Relaxed surfaces of Bi2S2Te (Pnma)

Miller indices refer to the conventional cell with roughly a = 11.7 Å, b = 4.1 Å, c = 11.7 Å. A slab's termination, or an adsorbate's site, needn't be the most stable one. Unless it was free, the lattice is the bulk crystal's, which may come from another functional.

A (112) slab (32 Bi, 32 S and 16 Te atoms), relaxed in r2SCAN+D4:
80
Lattice="12.681 0 0 2.6878 13.902 0 0 0 27.7161" pbc="T T F"
S 7.454 13.288 7.42
Bi 7.444 10.834 8.072
S 6.216 2.708 8.168
Te 7.938 7.248 8.476
S 4.591 5.502 8.613
Te 13.289 4.394 8.689
Te 1.528 0.217 8.842
Bi 6.738 0.315 8.846
Bi 3.444 3.243 8.885
S 4.263 9.117 8.928
Bi 2.646 7.143 9.008
Te 10.162 10.813 9.059
Bi 11.833 1.792 9.276
Bi 2.439 11.323 9.378
Bi 8.123 4.182 9.565
S 13.025 13.034 9.584
S 13.322 9.325 9.867
Bi 10.294 7.934 9.998
S 6.453 10.999 10.492
S 8.678 1.761 10.787
S 10.453 5.034 10.928
Bi 6.154 8.34 10.904
S 5.253 0.301 10.992
S 3.241 3.157 11.529
S 2.862 6.768 11.579
Bi 2.25 0.673 11.885
Bi 1.018 4.882 11.941
Te 6.617 5.109 11.9
Bi 8.624 11.828 11.976
Te 12.224 1.893 12.146
Te 2.992 11.77 12.213
Bi 12.973 13.097 12.157
Bi 13.821 9.011 12.379
Te 8.829 8.53 12.455
Bi 7.047 1.971 12.765
S 11.836 10.786 12.925
Bi 9.312 5.405 13.204
S 12.185 7.055 13.164
S 4.971 8.814 13.456
S 6.647 12.116 13.77
S 10.066 13.496 13.946
S 9.054 2.896 14.26
Bi 4.713 6.305 14.512
S 1.84 4.655 14.552
S 2.189 0.924 14.791
Bi 6.978 9.739 14.951
Bi 12.885 2.699 15.338
Te 5.196 3.18 15.261
Te 13.721 13.842 15.503
Te 14.482 9.817 15.57
Bi 3.739 12.515 15.559
Bi 8.088 13.784 15.74
Te 7.408 6.601 15.816
Bi 13.006 6.828 15.776
Bi 11.775 11.037 15.831
S 11.163 4.942 16.137
S 10.784 8.553 16.188
S 8.772 11.409 16.724
Bi 7.871 3.37 16.812
S 3.572 6.676 16.788
S 5.347 9.949 16.929
S 7.572 0.711 17.224
Bi 3.731 3.776 17.718
S 0.703 2.385 17.85
S 3.688 12.578 18.132
Bi 5.902 7.528 18.151
Bi 11.586 0.387 18.338
Bi 2.192 9.918 18.441
Te 3.863 0.897 18.657
Bi 11.379 4.567 18.708
S 9.762 2.593 18.788
Bi 10.581 8.467 18.831
Bi 7.287 11.395 18.87
Te 12.496 11.493 18.874
Te 13.417 7.316 19.027
S 9.434 6.208 19.103
Te 6.087 4.462 19.24
S 7.809 9.002 19.548
Bi 6.581 0.876 19.645
S 9.259 12.324 20.296

A (112) slab (48 Bi, 48 S and 24 Te atoms), relaxed in r2SCAN+D4:
120
Lattice="12.681 0 0 2.6878 13.902 0 0 0 34.1757" pbc="T T F"
S 7.457 13.252 7.395
S 6.213 2.661 8.112
Bi 7.456 10.819 8.11
Te 7.91 7.322 8.55
S 4.642 5.48 8.659
Bi 6.746 0.286 8.811
Te 13.346 4.387 8.771
S 4.314 9.065 8.838
Te 1.63 0.198 8.896
Bi 3.494 3.22 8.92
Bi 2.663 7.105 8.988
Bi 11.814 1.63 9.248
Te 10.154 10.831 9.157
Bi 2.48 11.276 9.303
S 13.136 13.063 9.445
Bi 8.154 4.149 9.52
S 13.393 9.311 9.807
Bi 10.294 7.902 10.1
S 6.409 10.967 10.53
S 8.715 1.762 10.656
S 10.42 5.068 10.858
Bi 6.1 8.306 10.863
S 5.248 0.237 10.976
S 3.273 3.114 11.589
S 2.876 6.737 11.574
Bi 2.26 0.644 11.893
Bi 1.051 4.803 11.89
Te 6.61 5.025 11.858
Bi 8.603 11.751 11.981
Te 12.218 1.843 12.115
Bi 13.024 13.085 12.14
Te 2.999 11.708 12.16
Bi 13.903 8.998 12.367
Te 8.736 8.486 12.5
Bi 7.023 1.929 12.668
S 11.815 10.724 12.729
S 12.161 7.012 13.058
Bi 9.255 5.417 13.196
S 4.946 8.761 13.62
S 6.682 12.035 13.908
S 10.122 13.425 13.889
S 9.108 2.805 14.116
Bi 4.736 6.271 14.544
S 1.706 4.56 14.682
S 2.062 0.889 14.914
Bi 6.939 9.689 15.142
Te 5.225 2.971 15.156
Te 13.615 13.655 15.261
Bi 12.751 2.63 15.385
Bi 11.85 10.999 15.465
Bi 12.762 6.809 15.626
Te 14.43 9.638 15.558
Bi 3.588 12.487 15.604
Te 7.408 6.439 15.715
Bi 8.265 13.67 15.776
S 10.604 8.507 15.961
S 10.907 4.879 16.201
Bi 7.825 3.335 16.448
S 3.613 6.671 16.899
S 8.734 11.28 17.009
S 5.291 9.948 17.167
S 7.724 0.655 17.276
Bi 3.512 3.991 17.728
S 13.112 2.447 17.975
S 3.421 12.721 18.215
Bi 5.76 7.558 18.399
Bi 11.256 0.517 18.55
Te 3.929 0.887 18.46
Bi 10.437 8.741 18.572
Te 12.276 11.59 18.618
Bi 2.174 10.229 18.711
Bi 11.267 4.696 18.79
Te 13.091 7.573 18.915
Te 6.112 4.355 19.019
Bi 7.085 11.539 19.033
S 9.275 6.437 19.261
S 9.631 2.766 19.494
Bi 6.601 1.055 19.632
S 2.229 4.522 20.06
S 3.903 7.803 20.287
S 7.343 9.193 20.267
S 9.079 12.468 20.555
Bi 2.083 1.909 20.98
S 11.857 0.314 21.118
S 2.21 10.505 21.447
Bi 4.314 5.397 21.507
Te 5.289 12.742 21.676
Bi 12.803 12.23 21.809
Bi 13.682 8.144 22.036
Te 11.026 9.52 22.016
Te 11.801 5.484 22.061
Bi 5.422 9.477 22.195
Te 4.727 2.301 22.318
Bi 10.286 2.524 22.286
Bi 9.077 6.682 22.283
S 8.461 0.589 22.602
S 8.064 4.213 22.587
S 6.089 7.089 23.199
S 0.917 2.258 23.318
Bi 7.925 12.923 23.313
S 2.622 5.564 23.52
S 7.616 10.261 23.646
Bi 3.731 13.326 24.076
S 13.313 11.917 24.369
Bi 3.183 3.177 24.655
S 13.57 8.165 24.731
Bi 12.204 5.696 24.927
Bi 11.545 9.952 24.872
Te 3.871 10.397 25.018
Bi 8.674 0.221 25.188
Bi 7.843 4.106 25.255
Te 9.707 7.128 25.28
S 9.711 12.164 25.338
Te 10.672 2.939 25.405
Bi 4.591 7.041 25.364
S 6.695 1.847 25.516
Te 3.427 0.005 25.626
S 5.124 4.665 26.063
Bi 6.569 10.409 26.066
S 6.568 7.976 26.781

A (100) slab (8 Bi, 8 S and 4 Te atoms), relaxed in r2SCAN+D4 with the first 8 atoms held:
20
Lattice="4.1282 0 0 0 11.5031 0 0 0 25.5241" pbc="T T F"
Te 1.032 1.616 10.575
S 3.096 6.281 11.246
Bi 3.096 10.859 11.709
S 1.032 9.149 12.299
S 3.096 3.398 13.225
Bi 1.032 5.107 13.815
S 1.032 0.53 14.278
Te 3.096 7.367 14.949
S 3.096 2.366 7.164
Bi 1.032 0.745 7.851
S 1.032 5.303 8.212
Te 3.096 9.855 8.93
Bi 3.096 4.053 9.345
Bi 1.032 7.589 10.089
Bi 3.096 1.838 15.435
Bi 1.032 9.804 16.179
Te 1.032 4.103 16.594
S 3.096 11.054 17.312
Bi 3.096 6.497 17.673
S 1.032 8.118 18.36

A (201) slab (16 Bi, 16 S and 8 Te atoms), relaxed in r2SCAN+D4 with the first 16 atoms held:
40
Lattice="4.1282 0 0 0 25.9432 0 0 0 25.0369" pbc="T T F"
Bi 1.032 25.616 10.496
S 3.096 6.255 10.929
S 1.032 12.757 10.96
S 1.032 21.33 11.02
Te 1.032 17.014 11.326
Bi 3.096 19.542 11.287
Bi 3.096 14.438 11.391
Te 1.032 1.807 12.49
Te 3.096 24.136 12.546
Bi 1.032 11.505 13.646
Bi 1.032 6.401 13.75
Te 3.096 8.929 13.711
S 3.096 4.613 14.017
S 3.096 13.187 14.077
S 1.032 19.689 14.108
Bi 3.096 0.328 14.541
Te 3.096 8.279 7.286
Te 3.096 19.1 8.375
Bi 1.032 16.575 8.49
Bi 1.032 21.798 8.466
S 3.096 23.422 8.628
S 1.032 3.979 8.688
S 3.096 14.78 8.691
S 3.096 0.901 9.154
Bi 1.032 6.713 9.223
Bi 3.096 10.223 9.346
Bi 3.096 3.303 10.311
S 1.032 9.227 10.696
S 3.096 16.716 14.341
Bi 1.032 22.64 14.726
Bi 1.032 15.72 15.691
Bi 3.096 19.231 15.814
S 1.032 25.042 15.883
S 1.032 11.163 16.346
S 3.096 21.964 16.349
S 1.032 2.521 16.409
Bi 3.096 9.368 16.547
Bi 3.096 4.146 16.571
Te 1.032 6.843 16.662
Te 1.032 17.664 17.751

A (001) slab (8 Bi, 8 S and 4 Te atoms), relaxed in r2SCAN+D4 with the first 8 atoms held:
20
Lattice="4.1282 0 0 0 11.9902 0 0 0 24.9187" pbc="T T F"
Bi 1.032 4.05 10.228
Te 1.032 6.806 11.199
Bi 3.096 11.668 11.405
S 3.096 3.461 11.937
S 3.096 9.456 12.982
Bi 3.096 5.673 13.514
Te 1.032 0.81 13.719
Bi 1.032 10.045 14.691
S 1.032 8.567 7.162
Bi 1.032 11.408 7.894
Te 3.096 4.961 7.967
S 3.096 0.945 8.663
Bi 3.096 7.724 8.728
S 1.032 10.292 10.196
S 1.032 4.297 14.722
Bi 3.096 1.729 16.19
S 3.096 6.94 16.256
Bi 1.032 5.413 17.024
Te 3.096 10.956 16.952
S 1.032 2.572 17.757

A (101) slab (16 Bi, 16 S and 8 Te atoms), relaxed in r2SCAN+D4 with the first 22 atoms held:
40
Lattice="4.1282 0 0 0 16.6159 0 0 0 32.3482" pbc="T T F"
S 3.096 4.85 11.967
S 1.032 11.766 12.08
Te 3.096 14.912 12.628
Bi 3.096 10.157 12.905
Bi 3.096 0.957 13.835
Te 1.032 7.774 13.751
Bi 3.096 5.354 14.637
S 1.032 3.624 14.767
Bi 1.032 14.128 15.083
S 1.032 0.2 15.477
S 1.032 11.199 15.531
S 3.096 14.07 16.817
S 3.096 8.453 16.872
Bi 3.096 11.141 17.265
S 3.096 5.028 17.582
Bi 1.032 3.298 17.712
Bi 1.032 7.695 18.513
Te 3.096 0.878 18.598
Bi 1.032 15.111 19.443
Te 1.032 10.356 19.72
S 3.096 13.502 20.268
S 1.032 3.803 20.381
S 3.096 0.341 8.596
S 1.032 4.631 8.715
S 3.096 13.112 9.143
Bi 1.032 11.516 9.498
Bi 3.096 3.155 9.62
Bi 1.032 15.929 9.997
Te 3.096 8.848 10.25
Bi 1.032 6.511 11.039
Te 1.032 1.739 11.594
Te 3.096 6.913 20.754
Bi 3.096 2.142 21.309
Te 1.032 16.42 22.098
Bi 3.096 9.34 22.351
Bi 1.032 5.498 22.728
Bi 3.096 13.752 22.85
S 1.032 12.156 23.205
S 3.096 4.022 23.633
S 1.032 8.311 23.752

A (301) slab (24 Bi, 24 S and 12 Te atoms), relaxed in r2SCAN+D4 with the first 30 atoms held:
60
Lattice="4.1282 0 0 0 36.5329 0 0 0 28.3438" pbc="T T F"
Te 1.032 17.006 11.692
Bi 3.096 19.513 12.022
S 1.032 21.321 12.018
Bi 1.032 32.926 11.991
Bi 1.032 25.637 12.123
Bi 3.096 0.03 12.445
Bi 1.032 6.154 12.546
S 3.096 4.346 12.55
Bi 3.096 29.274 12.577
Te 3.096 8.661 12.876
Bi 1.032 11.219 13.187
S 3.096 32.086 13.51
S 1.032 35.142 13.563
S 3.096 12.819 13.857
Te 3.096 23.875 13.937
Te 1.032 27.459 14.407
S 1.032 1.982 14.487
S 3.096 16.193 14.781
S 1.032 19.248 14.834
Bi 3.096 3.582 15.157
Te 1.032 6.14 15.468
Bi 3.096 8.647 15.798
S 1.032 10.456 15.794
Bi 1.032 22.06 15.766
Bi 1.032 14.771 15.899
Bi 3.096 25.697 16.221
S 3.096 30.013 16.326
Bi 1.032 31.821 16.322
Bi 3.096 18.408 16.353
Te 3.096 34.328 16.651
S 3.096 2.012 7.514
Bi 1.032 0.481 8.395
S 3.096 15.161 8.736
Bi 1.032 16.975 8.832
Te 3.096 19.495 9.089
S 1.032 5.714 9.59
Bi 1.032 22.165 9.562
Bi 3.096 3.985 9.662
S 3.096 23.747 9.95
Te 3.096 34.889 10.048
S 1.032 12.703 10.73
Te 1.032 1.879 10.897
S 3.096 27.087 11.03
S 1.032 30.195 11.105
Bi 3.096 14.328 11.3
Bi 1.032 0.473 17.044
S 3.096 21.139 17.239
S 1.032 24.247 17.314
Te 3.096 12.922 17.447
S 3.096 2.098 17.614
Te 1.032 16.445 18.296
S 1.032 27.587 18.394
Bi 1.032 10.816 18.682
S 3.096 9.087 18.754
Bi 3.096 29.169 18.782
Te 1.032 31.839 19.255
Bi 3.096 34.359 19.511
S 1.032 36.173 19.608
Bi 3.096 14.32 19.949
S 1.032 12.789 20.83

A (212) slab (32 Bi, 32 S and 16 Te atoms), relaxed in r2SCAN+D4 with the first 26 atoms held:
80
Lattice="14.1594 0 0 -4.8144 13.7389 0 0 0 27.7103" pbc="T T F"
S 4.566 2.76 11.7
Te 3.962 6.708 11.906
Bi 10.874 6.223 12.039
Bi 0.878 5.879 12.744
Te 7.79 5.394 12.878
S 7.186 9.342 13.084
Bi 13.034 1.923 13.309
Te 1.914 0.758 13.55
S 10.442 2.77 13.615
S 10.72 8.421 13.594
S 2.437 11.886 13.577
Bi 4.751 4.579 13.745
Bi 0.184 13.348 13.817
Bi 9.161 0.391 13.893
Bi 4.594 9.16 13.965
S 6.908 1.853 14.133
S -1.375 5.318 14.116
S -1.097 10.969 14.095
Te 7.431 12.981 14.16
Bi -3.689 11.816 14.401
S 2.159 4.397 14.627
Te 1.555 8.345 14.832
Bi 8.467 7.86 14.966
Bi -1.529 7.516 15.671
Te 5.383 7.031 15.805
S 4.779 10.979 16.011
S -2.082 6.635 7.331
Bi 9.74 6.062 8.145
S 1.628 6.131 8.336
Te 6.307 5.13 8.861
Bi -0.689 5.238 8.992
Te 10.307 3.808 9.834
Bi 3.148 4.643 9.842
S 9.575 7.794 10.157
Te -0.413 12.918 10.598
Bi 1.452 0.222 10.702
S 12.911 1.192 10.838
Bi 7.192 3.268 10.878
S -1.077 7.015 10.873
Bi 7.018 7.518 10.981
Te 9.843 11.323 11.041
Bi 2.666 11.551 11.007
S 1 3.79 11.241
S 1.329 9.336 11.211
S 4.912 10.346 11.165
S 9.325 0.286 11.317
Bi 6.758 12.516 11.288
Bi -1.068 10.208 11.508
Bi 10.626 3.607 16.508
S 8.335 9.947 16.479
S 0.22 13.316 16.578
Te -0.328 2.274 16.694
S 8.04 4.336 16.738
Bi 2.774 0.955 16.887
Bi 6.786 1.856 16.909
Bi 2.304 6.163 16.858
S 10.432 6.738 16.913
Bi 1.916 10.427 16.88
S 4.522 3.258 17.03
S -3.409 12.349 16.982
Te 9.955 0.731 17.124
Bi 8.215 13.238 17.444
S -0.314 5.955 17.506
Bi 5.957 9.235 17.689
Te -0.872 9.948 17.997
Bi 10.141 8.661 18.684
Te 3.009 8.623 18.851
Bi 7.886 5.042 19.334
S 2.458 0.943 19.438
S 1.949 4.642 19.414
S 5.436 5.76 19.511
S 7.896 7.825 19.476
Bi 0.299 2.436 19.566
Bi 4.253 3.498 19.624
Te 11.225 3.889 19.605
Bi -0.291 7.602 19.584
S 8.147 13.729 19.919
Bi 10.207 1.256 19.984
Te 7.253 2.039 20.106
S 11.497 7.325 20.451

A (212) slab (48 Bi, 48 S and 24 Te atoms), relaxed in r2SCAN+D4 with the first 26 atoms held:
120
Lattice="14.1594 0 0 -4.8144 13.7389 0 0 0 33.5641" pbc="T T F"
S 2.159 4.397 14.627
Te 1.555 8.345 14.832
Bi 8.467 7.86 14.966
Bi -1.529 7.516 15.671
Te 5.383 7.031 15.805
S 4.779 10.979 16.011
Bi 10.627 3.561 16.236
Te -0.493 2.395 16.477
S 8.035 4.407 16.542
S 8.313 10.058 16.521
S 0.03 13.523 16.504
Bi 2.591 1.247 16.744
Bi 2.344 6.217 16.672
Bi 6.754 2.028 16.82
Bi 2.187 10.797 16.892
S 10.377 6.955 17.043
S -3.504 12.606 17.022
Te 9.838 0.879 17.087
S 4.501 3.49 17.06
Bi 8.063 13.453 17.328
S -0.248 6.034 17.553
Te -0.853 9.982 17.759
Bi 6.06 9.498 17.893
Bi 10.223 9.153 18.598
Te 2.976 8.669 18.732
S 2.372 12.617 18.938
S -2.053 6.787 7.363
Bi 9.77 6.186 8.143
S 1.632 6.243 8.325
Te 6.316 5.234 8.757
Bi -0.658 5.326 8.982
Te 10.353 3.912 9.821
Bi 3.117 4.686 9.796
S 9.553 7.831 10.203
Te -0.424 13.029 10.536
Bi 1.315 0.405 10.677
S 12.889 1.324 10.707
Bi 7.163 3.312 10.734
S -1.095 7.052 10.914
Bi 6.959 7.513 10.923
Bi 2.644 11.634 11.05
Te 9.81 11.421 11.088
Bi 6.642 12.699 11.106
S 9.243 0.454 11.236
S 1.012 3.834 11.193
S 4.919 10.473 11.178
S 1.342 9.414 11.252
Bi -1.056 10.302 11.396
S 4.654 2.821 11.659
Te 3.85 6.718 11.842
Bi 10.875 6.171 12.018
Te 7.667 5.373 12.795
Bi 0.845 5.929 12.796
S 7.227 9.278 13.1
Bi 12.923 2.077 13.277
Te 1.741 0.786 13.533
S 10.355 2.93 13.622
S 2.364 12.062 13.637
Bi 4.696 4.542 13.692
S 10.697 8.49 13.66
Bi 0.143 13.545 13.668
Bi 9.064 0.526 13.847
Bi 4.663 9.252 13.969
S -1.109 11.072 13.956
Te 7.26 13.035 13.974
S -1.423 5.306 14.143
S 6.825 2.019 14.166
Bi -3.719 11.658 14.164
Bi 8.172 5.207 19.102
S 5.912 11.734 19.349
S 2.533 1.378 19.367
Te 11.322 3.992 19.477
Bi -0.164 7.777 19.548
S 5.692 6.066 19.634
Bi 0.302 2.891 19.722
Bi 4.349 3.734 19.674
Bi -0.215 12.517 19.837
S 13.107 0.416 19.881
S 2.122 5.086 19.889
Te 7.486 2.521 20.001
S 7.996 8.686 19.98
Bi 10.489 1.281 20.183
S -2.662 7.71 20.491
Bi 3.653 11.131 20.751
Te -3.109 11.568 20.785
Bi 7.867 10.992 21.415
Te 0.662 10.338 21.708
S 4.719 0.435 21.913
S 0.239 2.824 22.387
S 3.467 13.237 22.364
Te 9.024 5.532 22.555
Bi 5.826 6.941 22.551
S 5.697 10.059 22.645
Bi 12.022 4.155 22.701
S 3.22 7.649 22.723
Bi -2.859 13.681 22.801
S 10.705 1.81 22.854
Bi 1.945 5.159 22.886
S -0.367 6.497 22.925
Bi -2.461 9.395 22.877
Te 5.125 4.03 22.956
Bi 8.186 2.717 23.123
S 9.039 9.325 23.264
Bi 1.202 12.495 23.611
Te 8.453 13.225 23.853
Bi 5.327 11.888 24.491
Te -1.83 11.83 24.777
S 11.728 4.189 25.325
S 11.201 7.911 25.325
Bi 2.965 8.244 25.312
S 3.084 10.993 25.267
Bi 9.595 5.66 25.447
S 0.529 8.979 25.404
Bi 9.034 10.846 25.41
Bi -0.656 6.683 25.515
Te 6.356 7.111 25.574
S 8.016 3.252 25.735
Bi 5.529 4.365 25.825
Te 2.293 5.142 25.876
S 6.644 10.51 26.238

A (210) slab (32 Bi, 32 S and 16 Te atoms), relaxed in r2SCAN+D4 with the first 32 atoms held:
80
Lattice="11.5031 0 0 0 14.558 0 0 0 28.0404" pbc="T T F"
Bi 3.93 0.32 11.653
S 9.149 3.843 11.733
Bi 1.821 7.599 11.653
S 8.105 11.122 11.733
Te 7.367 7.197 11.93
Te 9.887 14.476 11.93
Te 1.616 2.423 12.71
Te 4.136 9.702 12.71
S 3.398 5.777 12.908
S 2.354 13.056 12.908
Bi 7.573 2.021 12.987
Bi 9.682 9.3 12.987
Bi 10.859 4.528 13.767
Bi 6.396 11.807 13.767
S 5.222 0.536 14.01
S 6.281 4.147 14.03
S 0.53 7.815 14.01
S 10.974 11.426 14.03
Bi 0.644 0.154 14.273
Bi 5.107 7.433 14.273
Bi 3.93 2.661 15.053
S 9.149 6.185 15.133
Bi 1.821 9.94 15.053
S 8.105 13.464 15.133
Te 9.887 2.259 15.33
Te 7.367 9.538 15.33
Te 1.616 4.765 16.111
Te 4.136 12.044 16.111
S 2.354 0.839 16.308
S 3.398 8.118 16.308
Bi 7.573 4.363 16.387
Bi 9.682 11.642 16.387
S 11.034 6.98 7.405
S 6.221 14.259 7.405
Te 7.009 5.315 7.972
Te 10.245 12.594 7.972
Bi 6.362 2.343 8.267
Bi 10.893 9.622 8.267
Bi 1.76 5.361 8.404
Bi 3.991 12.64 8.404
S 8.895 1.593 8.477
S 8.36 8.872 8.477
Te 2.034 0.153 9.04
Te 3.717 7.432 9.04
S 3.507 3.495 9.237
S 2.244 10.774 9.237
Bi 9.321 6.512 9.309
Bi 7.933 13.791 9.309
Bi 10.726 2.227 10.443
Bi 6.528 9.506 10.443
Bi 5.04 5.159 10.503
Bi 0.711 12.438 10.503
S 0.511 5.439 10.646
S 5.24 12.718 10.646
S 6.027 2.179 10.835
S 11.228 9.458 10.835
S 5.476 2.504 17.205
S 0.275 9.783 17.205
S 6.263 6.522 17.394
S 10.992 13.801 17.394
Bi 10.792 6.802 17.538
Bi 6.463 14.081 17.538
Bi 0.777 2.456 17.597
Bi 4.975 9.734 17.597
Bi 3.57 5.45 18.731
Bi 2.182 12.729 18.731
S 7.996 1.187 18.804
S 9.259 8.466 18.804
Te 9.469 4.53 19.001
Te 7.786 11.809 19.001
S 2.608 3.09 19.563
Bi 7.512 6.601 19.636
S 3.143 10.369 19.563
Bi 9.743 13.88 19.636
Bi 5.141 2.34 19.773
Bi 0.61 9.619 19.773
Te 1.258 6.646 20.068
Te 4.494 13.925 20.068
S 5.282 4.982 20.635
S 0.469 12.261 20.635

A (111) slab (24 Bi, 24 S and 12 Te atoms), relaxed in r2SCAN+D4 with the first 22 atoms held:
60
Lattice="12.2214 0 0 -1.3944 12.6041 0 0 0 25.2388" pbc="T T F"
Te 7.98 4.801 10.616
Te 4.241 6.605 10.926
S 11.374 7.357 11.069
Bi 3.351 11.808 11.209
S 6.958 1.165 11.409
S 1.867 9.54 11.385
S 7.977 8.659 11.67
Te 1.869 0.64 11.965
Bi 5.156 4.085 12.088
Bi 1.366 5.886 12.38
Bi -0.439 10.522 12.502
Bi 11.266 2.083 12.737
Bi 9.461 6.719 12.859
Bi 5.671 8.519 13.151
Te 8.958 11.964 13.274
S 2.85 3.945 13.569
S 3.869 11.439 13.83
S 8.96 3.064 13.854
Bi 7.476 0.796 14.029
S -0.547 5.248 14.17
Te 6.586 5.999 14.313
Te 2.847 7.803 14.623
Te 5.737 5.34 6.972
S 0.549 6.566 7.59
S 3.359 8.166 7.793
Bi 4.865 10.614 7.77
S 7.9 0.149 7.886
S 9.387 7.529 8.004
Te 2.257 11.866 8.013
Bi 3.084 5.576 8.421
Bi 6.479 3.077 8.658
Bi 1.114 9.086 8.786
Bi 10.969 5.666 9.133
Bi 7.261 7.327 9.291
Bi 0.525 0.86 9.366
Te 10.456 10.754 9.479
S 4.211 2.94 9.85
S 10.417 1.84 10.125
Bi 7.423 12.215 10.182
S 5.279 10.21 10.282
S 0.77 4.138 10.614
S 10.057 8.466 14.625
S 5.548 2.394 14.957
Bi 3.404 0.389 15.057
S 0.41 10.764 15.114
S 6.616 9.664 15.389
Te 0.371 1.85 15.759
Bi 3.566 5.277 15.947
Bi 10.302 11.744 15.873
Bi -0.142 6.938 16.106
Bi 9.713 3.518 16.453
Bi 4.348 9.527 16.581
Bi 7.743 7.028 16.818
Te 8.57 0.739 17.226
S 1.44 5.075 17.234
S 7.468 4.438 17.446
S 2.927 12.455 17.353
Bi 5.962 1.991 17.469
S 10.278 6.038 17.649
Te 5.09 7.264 18.266

A (011) slab (24 Bi, 24 S and 12 Te atoms), relaxed in r2SCAN+D4:
60
Lattice="12.2214 0 0 0 11.9902 0 0 0 25.2654" pbc="T T F"
Te 5.824 6.888 6.93
Te 11.935 11.097 6.93
Bi 0.289 1.827 7.827
Bi 6.4 4.169 7.827
S 0.541 7.535 7.858
S 6.651 10.45 7.858
Bi 3.144 6.807 8.465
S 9.375 8.558 8.48
S 3.265 9.427 8.48
Bi 9.254 11.178 8.465
S 10.242 2.308 8.869
S 4.131 3.687 8.869
Bi 11.121 6.188 9.246
Bi 5.01 11.798 9.246
Bi 7.041 8.112 9.545
Bi 0.93 9.874 9.545
Te 1.726 0.806 10.124
S 6.854 1.52 10.106
S 0.743 4.476 10.106
Te 7.836 5.189 10.124
Te 4.211 6.797 11.254
Te 10.322 11.188 11.254
Bi 11.109 2.049 11.417
Bi 4.998 3.946 11.417
S 11.434 7.501 11.441
S 5.324 10.485 11.441
Bi 7.487 0.405 12.338
Bi 1.377 5.591 12.338
S 7.984 8.54 12.348
S 1.873 9.446 12.348
S 8.954 2.545 12.917
S 2.843 3.451 12.917
Bi 9.45 6.4 12.927
Bi 3.339 11.586 12.927
S 5.503 1.506 13.824
S 11.614 4.489 13.824
Bi 5.829 8.044 13.848
Bi 11.94 9.941 13.848
Te 0.505 0.802 14.011
Te 6.616 5.193 14.011
Te 2.991 6.801 15.142
Te 9.101 11.184 15.142
S 10.084 7.515 15.16
S 3.973 10.471 15.16
Bi 9.897 2.117 15.72
Bi 3.786 3.878 15.72
Bi 5.817 0.192 16.019
Bi 11.928 5.803 16.019
S 6.696 8.303 16.397
S 0.585 9.682 16.397
Bi 1.573 0.812 16.8
S 7.562 2.563 16.786
S 1.452 3.432 16.786
Bi 7.683 5.183 16.8
S 4.176 1.54 17.408
S 10.286 4.455 17.408
Bi 4.427 7.822 17.439
Bi 10.538 10.164 17.439
Te 11.114 0.893 18.335
Te 5.003 5.102 18.335

A (113) slab (32 Bi, 32 S and 16 Te atoms), relaxed in r2SCAN+D4 with the first 31 atoms held:
80
Lattice="12.681 0 0 4.0317 16.4148 0 0 0 25.8102" pbc="T T F"
S 5.276 0.669 10.884
S 8.749 2.116 10.948
Bi 15.4 11.647 11.458
Bi 10.531 8 11.584
S 13.632 9.619 11.64
Te 10.131 11.24 11.57
Bi 9.731 14.517 11.595
S 10.417 5.273 11.867
Te 4.462 14.398 12
S 13.308 13.266 12.078
Bi 14.538 15.719 12.064
Bi 2.175 0.696 12.503
S 3.404 3.149 12.489
Te 12.251 2.017 12.568
S 6.296 11.141 12.701
S 3.08 6.796 12.928
Bi 6.981 1.898 12.973
Te 6.582 5.175 12.998
Bi 6.181 8.414 12.984
Bi 1.313 4.768 13.11
S 7.964 14.299 13.62
S 11.437 15.746 13.683
Bi 14.056 8.862 14.193
Bi 9.187 5.216 14.319
Te 8.787 8.455 14.305
Bi 8.388 11.733 14.33
S 12.288 6.834 14.375
S 9.073 2.489 14.602
Te 3.118 11.614 14.735
S 11.964 10.481 14.813
Bi 13.194 12.934 14.8
S 4.887 0.249 7.22
Te 9.345 10.706 7.444
Bi 8.905 14.155 7.589
Bi 9.732 7.378 7.875
S 9.898 4.794 8.196
S 6.338 3.386 8.327
Te 11.574 14.057 8.692
Bi 6.829 0.953 8.781
S 15.158 12.303 9.016
Te 1.674 0.866 9.118
Bi 11.685 11.099 9.058
Bi 3.978 14.556 9.087
S 11.775 8.034 9.238
S 14.621 16.042 9.458
Te 13.662 4.909 9.647
Bi 12.039 2.464 9.662
Bi 3.635 3.619 9.827
S 4.79 5.916 9.781
S 7.593 13.901 9.899
Bi 8.113 4.492 10.019
Te 7.922 7.905 10.179
Bi 7.512 11.152 10.217
Bi 2.905 7.572 10.427
S 4.534 9.492 10.67
S 2.106 0.456 15.183
Te 15.113 15.645 15.31
S 5.013 8.375 15.382
Bi 5.157 14.433 15.368
Bi 5.008 5.261 15.497
S 1.798 4.199 15.668
Bi 9.933 15.386 15.807
Te 5.196 2.32 15.905
Bi 12.617 2.309 15.985
S 10.427 12.95 16.063
S 6.881 11.531 16.378
Bi 7.166 8.823 16.714
S 10.835 4.226 16.75
Bi 12.411 6.206 16.89
Bi 7.897 2.307 16.956
Te 7.317 5.693 17.146
S 11.97 16.177 17.298
Bi 11.87 10.121 17.422
S 10.524 7.912 17.545
Te 14.48 8.797 17.609
Bi 3.368 11.397 17.616
S 4.853 14.115 17.945
Te 13.674 12.864 18.099
Bi 15.48 15.673 18.212
S 12.828 1.452 18.365
